Relaxed structures: Fm-3m K2SnCl6(110) on Fd-3m Si(100)

2 cells of K2SnCl6(110) on 9 of Si(100), with [1-12] along [011]; the film is strained by +1.0% and −4.8% in the plane and +2.2% along its normal. The learned potential PET-MAD placed the film on the substrate, for up to three pairs of terminations. DFT then relaxed up to 6 Å on each side of the interface, with the rest of the substrate held and the rest of the film rigid, and the same atoms of each slab alone.

The interface (72 Cl, 18 H, 24 K, 153 Si and 12 Sn atoms), relaxed in r2SCAN+rVV10:
279
Lattice="-11.5209 0 0 -3.8403 -11.5209 0 0 0 60.48" pbc="T T F"
H -13.438 -9.861 7.184
H -9.598 -9.861 7.184
H -5.758 -9.861 7.184
H -13.438 -6.021 7.184
H -9.598 -6.021 7.184
H -5.758 -6.021 7.184
H -9.598 -2.181 7.184
H -5.758 -2.181 7.184
H -1.918 -2.181 7.184
H -13.447 -7.83 8.334
H -9.606 -7.83 8.334
H -5.766 -7.83 8.334
H -9.606 -3.99 8.334
H -5.766 -3.99 8.334
H -1.926 -3.99 8.334
H -9.606 -0.15 8.334
H -5.766 -0.15 8.334
H -1.926 -0.15 8.334
Si -13.441 -9.298 8.557
Si -9.601 -9.298 8.557
Si -5.761 -9.298 8.557
Si -9.601 -5.457 8.557
Si -5.761 -5.457 8.557
Si -1.921 -5.457 8.557
Si -9.601 -1.617 8.557
Si -5.761 -1.617 8.557
Si -1.921 -1.617 8.557
Si -11.522 -9.625 9.848
Si -7.682 -9.625 9.848
Si -3.842 -9.625 9.848
Si -11.522 -5.785 9.848
Si -7.682 -5.785 9.848
Si -3.842 -5.785 9.848
Si -11.522 -1.945 9.848
Si -7.682 -1.945 9.848
Si -3.842 -1.945 9.848
Si -11.521 -7.703 11.205
Si -7.68 -7.703 11.205
Si -3.84 -7.703 11.205
Si -11.521 -3.863 11.205
Si -7.68 -3.863 11.205
Si -3.84 -3.863 11.205
Si -11.521 -0.022 11.205
Si -7.68 -0.022 11.205
Si -3.84 -0.022 11.205
Si -13.441 -11.519 12.561
Si -9.601 -11.519 12.561
Si -5.761 -11.519 12.561
Si -13.441 -7.679 12.561
Si -9.601 -7.679 12.561
Si -5.761 -7.679 12.561
Si -9.601 -3.838 12.561
Si -5.761 -3.838 12.561
Si -1.921 -3.838 12.561
Si -13.441 -9.601 13.916
Si -9.601 -9.601 13.916
Si -5.76 -9.601 13.916
Si -9.601 -5.76 13.916
Si -5.76 -5.76 13.916
Si -1.92 -5.76 13.916
Si -9.601 -1.92 13.916
Si -5.76 -1.92 13.916
Si -1.92 -1.92 13.916
Si -11.521 -9.601 15.273
Si -7.681 -9.601 15.273
Si -3.84 -9.601 15.273
Si -11.521 -5.76 15.273
Si -7.681 -5.76 15.273
Si -3.84 -5.76 15.273
Si -11.521 -1.92 15.273
Si -7.681 -1.92 15.273
Si -3.84 -1.92 15.273
Si -11.521 -7.681 16.631
Si -7.681 -7.681 16.631
Si -3.84 -7.681 16.631
Si -11.521 -3.84 16.631
Si -7.681 -3.84 16.631
Si -3.84 -3.84 16.631
Si -7.681 0 16.631
Si -3.84 0 16.631
Si 0 0 16.631
Si -13.441 -7.681 17.989
Si -9.601 -7.681 17.989
Si -5.76 -7.681 17.989
Si -9.601 -3.84 17.989
Si -5.76 -3.84 17.989
Si -1.92 -3.84 17.989
Si -9.601 0 17.989
Si -5.76 0 17.989
Si -1.92 0 17.989
Si -13.441 -9.601 19.347
Si -9.601 -9.601 19.347
Si -5.76 -9.601 19.347
Si -9.601 -5.76 19.347
Si -5.76 -5.76 19.347
Si -1.92 -5.76 19.347
Si -9.601 -1.92 19.347
Si -5.76 -1.92 19.347
Si -1.92 -1.92 19.347
Si -11.521 -9.601 20.704
Si -7.681 -9.601 20.704
Si -3.84 -9.601 20.704
Si -11.521 -5.76 20.704
Si -7.681 -5.76 20.704
Si -3.84 -5.76 20.704
Si -11.521 -1.92 20.704
Si -7.681 -1.92 20.704
Si -3.84 -1.92 20.704
Si -11.521 -7.681 22.062
Si -7.681 -7.681 22.062
Si -3.84 -7.681 22.062
Si -11.521 -3.84 22.062
Si -7.681 -3.84 22.062
Si -3.84 -3.84 22.062
Si -7.681 0 22.062
Si -3.84 0 22.062
Si 0 0 22.062
Si -13.441 -7.681 23.42
Si -9.601 -7.681 23.42
Si -5.76 -7.681 23.42
Si -9.601 -3.84 23.42
Si -5.76 -3.84 23.42
Si -1.92 -3.84 23.42
Si -9.601 0 23.42
Si -5.76 0 23.42
Si -1.92 0 23.42
Si -13.441 -9.601 24.778
Si -9.601 -9.601 24.778
Si -5.76 -9.601 24.778
Si -9.601 -5.76 24.778
Si -5.76 -5.76 24.778
Si -1.92 -5.76 24.778
Si -9.601 -1.92 24.778
Si -5.76 -1.92 24.778
Si -1.92 -1.92 24.778
Si -11.509 -9.651 26.106
Si -3.835 -9.689 26.118
Si -3.846 -5.828 26.118
Si -11.517 -5.705 26.103
Si -3.853 -1.881 26.112
Si -7.68 -9.509 26.169
Si -7.685 -5.751 26.204
Si -7.687 -2.002 26.2
Si -11.508 -1.843 26.15
Si -11.47 -7.673 27.343
Si -3.81 -7.804 27.443
Si -3.917 -3.858 27.376
Si -7.676 -11.452 27.454
Si -11.517 -3.763 27.458
Si -7.65 -0.049 27.489
Si -15.317 -11.504 27.634
Si -7.701 -7.608 27.658
Si -7.736 -3.916 27.706
Si -13.35 -7.751 28.71
Si -1.991 -3.824 28.666
Si -9.572 -11.433 28.837
Si -5.811 -11.443 28.893
Si -5.641 -7.782 28.902
Si -9.767 -7.713 28.943
Si -5.662 -3.89 28.99
Si -9.482 -0.002 28.975
Si -9.777 -3.801 29.059
Si -13.393 -5.773 29.917
Si -2.607 -1.945 29.942
Si -12.455 -9.536 30.036
Si -4.764 -5.869 30.041
Si -5.029 -1.845 30.01
Si -10.703 -5.775 30.1
Si -8.9 -1.909 30.242
Si -10.069 -9.63 30.306
Si -6.182 -9.611 30.37
Cl -4.118 -9.782 31.309
Cl -1.967 -2.3 31.943
Cl -5.655 -6.245 31.973
Cl -5.424 -1.587 32.091
Cl -10.045 -1.39 32.09
Cl -12.834 -8.994 32.156
Cl -10.131 -5.872 32.172
K -8.217 -8.41 33.016
Sn -7.241 -4.011 33.295
Sn -4.971 -10.848 33.554
K -11.512 -11.355 33.731
K -3.146 -6.394 33.75
K -10.919 -3.386 34.131
Cl -5.324 -8.568 34.458
Cl -5.074 -4.058 34.502
Cl -8.031 -5.935 34.788
Cl -14.488 -11.012 35.175
Cl -8.119 -2.505 35.17
Cl -10.314 -8.847 35.479
Cl -12.021 -5.942 35.507
Cl -2.212 -2.855 35.525
Cl -4.372 -0.098 35.463
Cl -3.481 -5.85 37.121
Sn -9.198 -10.223 37.21
Sn -1.495 -4.447 37.232
Cl -7.264 -8.798 37.279
Cl -10.949 -3.154 37.322
K -5.514 -2.879 37.306
Cl -7.367 -0.059 37.279
K -13.058 -8.793 37.478
K -1.503 -0.223 37.513
K -9.205 -6.03 37.562
Cl -10.169 -8.818 38.984
Cl -12.088 -5.896 38.98
Cl -2.489 -3.058 38.984
Cl -4.407 -0.135 38.98
Cl -4.416 -8.82 39.083
Cl -6.333 -5.896 39.083
Cl -8.256 -3.06 39.083
Cl -10.173 -0.135 39.083
Sn -3.45 -10.236 40.818
Cl -13.012 -8.812 40.812
K -7.317 -8.786 40.82
Cl -9.249 -5.898 40.821
K -3.428 -5.928 40.817
Sn -7.29 -4.476 40.818
Cl -5.332 -3.051 40.812
K -11.157 -3.026 40.82
K -7.269 -0.168 40.817
Cl -1.569 -0.137 40.821
Cl -4.409 -8.818 42.555
Cl -6.327 -5.896 42.551
Cl -8.249 -3.058 42.555
Cl -10.167 -0.135 42.551
Cl -10.176 -8.82 42.654
Cl -12.093 -5.896 42.654
Cl -2.496 -3.06 42.654
Cl -4.413 -0.135 42.654
Sn -9.211 -10.236 44.389
K -13.077 -8.786 44.391
Cl -7.252 -8.812 44.383
K -9.189 -5.928 44.388
Cl -3.489 -5.898 44.392
Sn -1.53 -4.476 44.389
Cl -11.092 -3.051 44.383
K -5.397 -3.026 44.391
K -1.508 -0.168 44.388
Cl -7.329 -0.137 44.392
Cl -10.169 -8.818 46.126
Cl -12.088 -5.896 46.122
Cl -2.489 -3.058 46.126
Cl -4.407 -0.135 46.122
Cl -4.416 -8.82 46.225
Cl -6.333 -5.896 46.224
Cl -8.256 -3.06 46.225
Cl -10.173 -0.135 46.224
Cl -12.993 -8.837 47.946
Cl -5.312 -3.076 47.946
Sn -3.451 -10.236 47.952
K -7.351 -8.793 47.979
Cl -9.273 -5.873 47.956
K -3.404 -5.921 47.971
Sn -7.292 -4.476 47.952
K -11.191 -3.032 47.979
K -7.244 -0.161 47.971
Cl -1.593 -0.113 47.956
Cl -4.387 -8.811 49.702
Cl -6.351 -5.898 49.702
Cl -8.228 -3.05 49.702
Cl -10.191 -0.137 49.702
Cl -10.128 -8.832 49.81
Cl -12.152 -5.867 49.802
Cl -2.447 -3.072 49.81
Cl -4.471 -0.106 49.802
K -12.95 -8.61 51.304
K -9.325 -6.093 51.298
K -5.269 -2.849 51.304
K -1.644 -0.332 51.298
Cl -7.208 -8.85 51.566
Cl -3.539 -5.857 51.573
Cl -11.048 -3.089 51.566
Cl -7.379 -0.097 51.573
Sn -9.213 -10.233 51.652
Sn -1.533 -4.473 51.652
Cl -12.029 -5.948 53.246
Cl -4.348 -0.188 53.246
Cl -10.23 -8.768 53.258
Cl -2.55 -3.007 53.258

The strained slab of Fm-3m K2SnCl6(110) alone (72 Cl, 24 K and 12 Sn atoms), relaxed in r2SCAN+rVV10:
108
Lattice="-11.5209 0 0 -3.8403 -11.5209 0 0 0 34.56" pbc="T T F"
Cl -4.452 -8.753 6.631
Cl -6.259 -5.944 6.631
Cl -8.299 -2.999 6.629
Cl -10.109 -0.185 6.633
Sn -3.438 -10.227 8.232
Sn -7.279 -4.468 8.229
Cl -12.947 -8.849 8.313
Cl -9.286 -5.851 8.317
Cl -5.273 -3.081 8.311
Cl -1.609 -0.081 8.317
K -7.176 -8.605 8.582
K -3.548 -6.091 8.578
K -11.017 -2.845 8.578
K -7.39 -0.329 8.583
Cl -4.343 -8.822 10.074
Cl -6.37 -5.863 10.076
Cl -8.188 -3.066 10.072
Cl -10.216 -0.106 10.078
Cl -10.137 -8.799 10.182
Cl -12.105 -5.892 10.176
Cl -2.457 -3.039 10.182
Cl -4.427 -0.133 10.177
Sn -9.199 -10.229 11.928
K -13.099 -8.783 11.902
Cl -7.216 -8.832 11.927
K -9.151 -5.91 11.9
Cl -3.502 -5.862 11.932
Sn -1.518 -4.468 11.928
Cl -11.056 -3.071 11.926
K -5.418 -3.027 11.903
K -1.471 -0.152 11.903
Cl -7.344 -0.1 11.931
Cl -10.157 -8.809 13.658
Cl -12.075 -5.887 13.654
Cl -2.477 -3.049 13.658
Cl -4.395 -0.127 13.654
Cl -4.404 -8.811 13.756
Cl -6.321 -5.887 13.756
Cl -8.244 -3.051 13.756
Cl -10.161 -0.127 13.756
Sn -3.438 -10.227 15.491
Cl -13 -8.803 15.485
K -7.305 -8.778 15.494
Cl -9.237 -5.889 15.494
K -3.416 -5.92 15.49
Sn -7.278 -4.467 15.491
K -11.145 -3.017 15.494
Cl -5.319 -3.043 15.485
K -7.256 -0.159 15.49
Cl -1.557 -0.129 15.494
Cl -4.397 -8.809 17.229
Cl -6.315 -5.887 17.225
Cl -8.237 -3.049 17.229
Cl -10.155 -0.127 17.225
Cl -10.164 -8.811 17.327
Cl -12.081 -5.887 17.327
Cl -2.483 -3.051 17.327
Cl -4.401 -0.127 17.327
Sn -9.198 -10.227 19.062
K -13.065 -8.778 19.064
Cl -7.24 -8.803 19.056
K -9.176 -5.92 19.061
Cl -3.477 -5.889 19.065
Sn -1.518 -4.467 19.062
Cl -11.08 -3.043 19.056
K -5.385 -3.017 19.064
K -1.496 -0.159 19.061
Cl -7.317 -0.129 19.065
Cl -10.157 -8.809 20.799
Cl -12.075 -5.887 20.796
Cl -2.477 -3.049 20.799
Cl -4.395 -0.127 20.796
Cl -4.404 -8.811 20.898
Cl -6.321 -5.887 20.898
Cl -8.244 -3.051 20.898
Cl -10.161 -0.127 20.898
Sn -3.439 -10.227 22.626
Cl -12.981 -8.828 22.619
Cl -9.261 -5.865 22.629
K -3.391 -5.912 22.645
Sn -7.28 -4.467 22.626
Cl -5.3 -3.067 22.619
K -7.232 -0.152 22.645
Cl -1.58 -0.104 22.629
K -7.339 -8.784 22.652
K -11.179 -3.023 22.652
Cl -4.375 -8.802 24.376
Cl -6.339 -5.889 24.375
Cl -8.215 -3.042 24.376
Cl -10.179 -0.129 24.375
Cl -10.116 -8.824 24.484
Cl -12.139 -5.858 24.476
Cl -2.435 -3.063 24.484
Cl -4.459 -0.098 24.476
K -12.937 -8.601 25.977
K -9.313 -6.084 25.971
K -5.257 -2.841 25.977
K -1.632 -0.323 25.971
Cl -7.196 -8.841 26.239
Cl -3.526 -5.849 26.247
Cl -11.036 -3.08 26.239
Cl -7.367 -0.088 26.247
Sn -9.201 -10.225 26.326
Sn -1.521 -4.464 26.326
Cl -10.218 -8.759 27.931
Cl -12.016 -5.94 27.919
Cl -2.538 -2.999 27.931
Cl -4.336 -0.179 27.919
